Relaxed crystal structures

Sn2Se3 (P-3m1), relaxed in r2SCAN:
{"group": "P-3m1", "cell": {"a": 4.016, "c": 9.644}, "sites": [["Sn", "2d", "1/3", "2/3", 0.1875], ["Se", "1a", 0, 0, 0], ["Se", "2d", "1/3", "2/3", 0.6598]]}
